Relaxed point defects in PtZnV2O8 (C2/m)

Each is one defect in a periodic cell, named by the atoms that it adds and removes. Nearby atoms may have rearranged, and its site needn't be the most stable one. Unless it was free, the lattice is the bulk crystal's, which may come from another functional.

N in place of one O atom (NO63Pt8V16Zn8, charge +1, atomic moments summing to 1.6 μB), loosely relaxed in r2SCAN:
96
Lattice="0 11.1789 0 -8.2853 5.5894 6.1626 8.4011 5.5894 6.4077" pbc="T T T"
Pt -0.001 5.585 0
V -1.195 2.803 1.494
O -0.16 4.267 1.502
O -0.16 6.912 1.498
V -1.194 8.377 1.494
O -0.172 9.87 1.515
O -0.171 12.489 1.513
O -2.106 2.8 2.855
O 2.083 5.589 2.902
O -2.105 8.375 2.855
O 2.112 11.178 2.967
Zn 0.045 5.59 3.142
Zn 4.212 2.85 3.222
Zn 4.211 8.325 3.221
Zn 0.014 11.182 3.159
O -1.998 5.591 3.359
O 2.173 8.38 3.43
O -2.022 11.178 3.374
O 2.173 13.979 3.431
V -2.913 5.587 4.717
O -3.958 7.054 4.712
O -3.959 9.693 4.719
V -2.93 11.177 4.736
O -3.958 12.661 4.719
O -3.959 15.3 4.708
O 0.228 4.268 4.778
O 0.227 6.911 4.779
V 1.255 8.381 4.791
O 4.396 9.7 4.837
O 0.228 9.86 4.769
O 0.226 12.498 4.769
O 4.396 12.655 4.839
V 1.256 13.976 4.792
V 5.429 5.588 4.874
O 4.399 7.052 4.858
V 5.42 11.177 4.865
O 4.398 15.303 4.857
O -6.066 8.341 6.024
O -6.066 14.011 6.022
O -1.905 5.587 6.084
O -1.904 11.178 6.086
Pt -8.253 5.589 6.162
O 6.459 5.588 6.232
Pt -4.099 8.381 6.211
O 2.268 8.382 6.154
O 6.439 11.178 6.225
Pt -4.099 13.974 6.207
O 2.268 13.974 6.154
Pt 0.059 5.587 6.28
Pt 4.228 8.385 6.35
O -6.322 11.178 6.339
Pt 0.06 11.179 6.275
Pt 4.228 13.971 6.35
O -2.139 8.391 6.391
O -2.139 13.964 6.389
N -6.441 16.767 6.438
O 6.189 8.389 6.544
O 2.017 11.179 6.468
O 6.19 13.968 6.544
O 2.018 16.768 6.476
O -4.286 7.08 7.743
O -4.265 9.708 7.709
V -5.299 11.178 7.697
O -4.264 12.647 7.708
O -4.288 15.276 7.738
V -1.129 8.384 7.76
O 4.059 9.707 7.847
O -0.103 9.857 7.778
V 3.029 11.178 7.832
O -0.104 12.499 7.778
O 4.061 12.649 7.848
V -1.13 13.972 7.759
O -0.108 15.446 7.783
V -5.192 16.768 7.83
V 3.034 16.767 7.837
O -0.109 18.088 7.783
O 4.062 7.064 7.854
O 4.062 15.292 7.853
O -2.05 8.383 9.119
O -2.052 13.969 9.117
O 2.119 11.177 9.199
O 2.12 16.765 9.199
Zn 0.076 11.177 9.4
Zn 0.079 16.766 9.418
Zn 4.251 8.388 9.477
Zn 4.252 13.966 9.478
O -1.958 11.179 9.666
O 2.201 13.978 9.709
O -1.96 16.768 9.658
O 2.199 19.558 9.707
O 0.268 9.861 11.06
O 0.268 12.493 11.058
V 1.301 13.98 11.076
O 0.28 15.445 11.068
O 0.279 18.087 11.068
V 1.301 19.554 11.074

N in place of one O atom (NO63Pt8V16Zn8, atomic moments summing to 0.8 μB), loosely relaxed in r2SCAN:
96
Lattice="0 11.1789 0 -8.2853 5.5894 6.1626 8.4011 5.5894 6.4077" pbc="T T T"
V -1.198 2.799 1.483
O -0.161 4.267 1.501
O -0.161 6.909 1.5
V -1.199 8.376 1.483
O -0.193 9.861 1.504
O -0.188 12.496 1.503
O -2.105 2.8 2.849
O -2.107 8.37 2.848
O 2.07 5.584 2.908
O 2.041 11.167 2.933
Zn 0.032 5.588 3.142
Zn -4.142 8.38 3.08
Zn 0.031 11.178 3.147
Zn -4.14 13.97 3.08
O -2.008 5.587 3.378
O 2.164 8.379 3.433
O -1.994 11.176 3.366
O 2.163 13.973 3.433
V -2.92 5.585 4.742
O -3.953 7.056 4.728
O -3.944 9.705 4.702
V -2.915 11.174 4.724
O -3.944 12.643 4.704
O -3.95 15.292 4.726
O 0.223 4.267 4.78
V 5.416 5.588 4.85
O 0.221 6.907 4.779
O 4.391 7.066 4.838
V 1.251 8.38 4.795
O 4.392 9.707 4.839
O 0.22 9.851 4.783
O 0.218 12.5 4.782
O 4.393 12.648 4.84
V 1.249 13.972 4.795
O 4.388 15.29 4.84
V 5.424 11.177 4.861
O -6.063 8.385 6.025
O -6.06 13.963 6.026
O -1.9 5.586 6.099
O -1.903 11.175 6.09
Pt -8.26 5.588 6.162
O 6.425 5.589 6.201
Pt -4.1 8.392 6.223
O 2.267 8.38 6.155
Pt -8.282 11.177 6.161
O 6.442 11.178 6.22
Pt -4.096 13.958 6.224
O 2.266 13.972 6.156
Pt 0.062 5.587 6.283
Pt 4.228 8.384 6.343
O -6.32 11.177 6.347
Pt 0.06 11.175 6.283
Pt 4.227 13.969 6.343
O -2.14 8.389 6.412
O -2.138 13.961 6.413
O 6.188 8.392 6.531
O 2.021 11.175 6.476
O 6.188 13.964 6.53
N -6.411 16.763 6.509
O 2.024 16.766 6.47
O -4.238 7.084 7.73
O -4.266 9.712 7.724
V -5.302 11.176 7.708
O -4.264 12.638 7.726
O -4.232 15.268 7.728
O 4.069 7.061 7.845
V -1.123 8.382 7.773
O 4.065 9.703 7.849
O -0.095 9.854 7.787
V 3.037 11.176 7.837
O -0.095 12.496 7.786
O 4.065 12.649 7.85
V -1.121 13.969 7.774
O 4.067 15.291 7.846
O -0.096 15.445 7.788
V -5.236 16.765 7.792
V 3.043 16.766 7.829
O -0.099 18.086 7.788
O -2.03 8.385 9.139
O -2.026 13.965 9.142
O 2.127 11.175 9.203
O 2.13 16.766 9.193
Zn -4.075 8.393 9.364
Zn 0.08 11.174 9.422
Zn -4.073 13.965 9.362
Zn 0.089 16.766 9.422
O -1.948 11.176 9.651
O 2.22 13.977 9.712
O -1.952 16.766 9.658
O 2.224 19.556 9.714
O 0.293 9.854 11.069
O 0.292 12.497 11.066
V 1.314 13.981 11.079
O 0.282 15.447 11.065
O 0.282 18.085 11.064
V 1.317 19.55 11.08
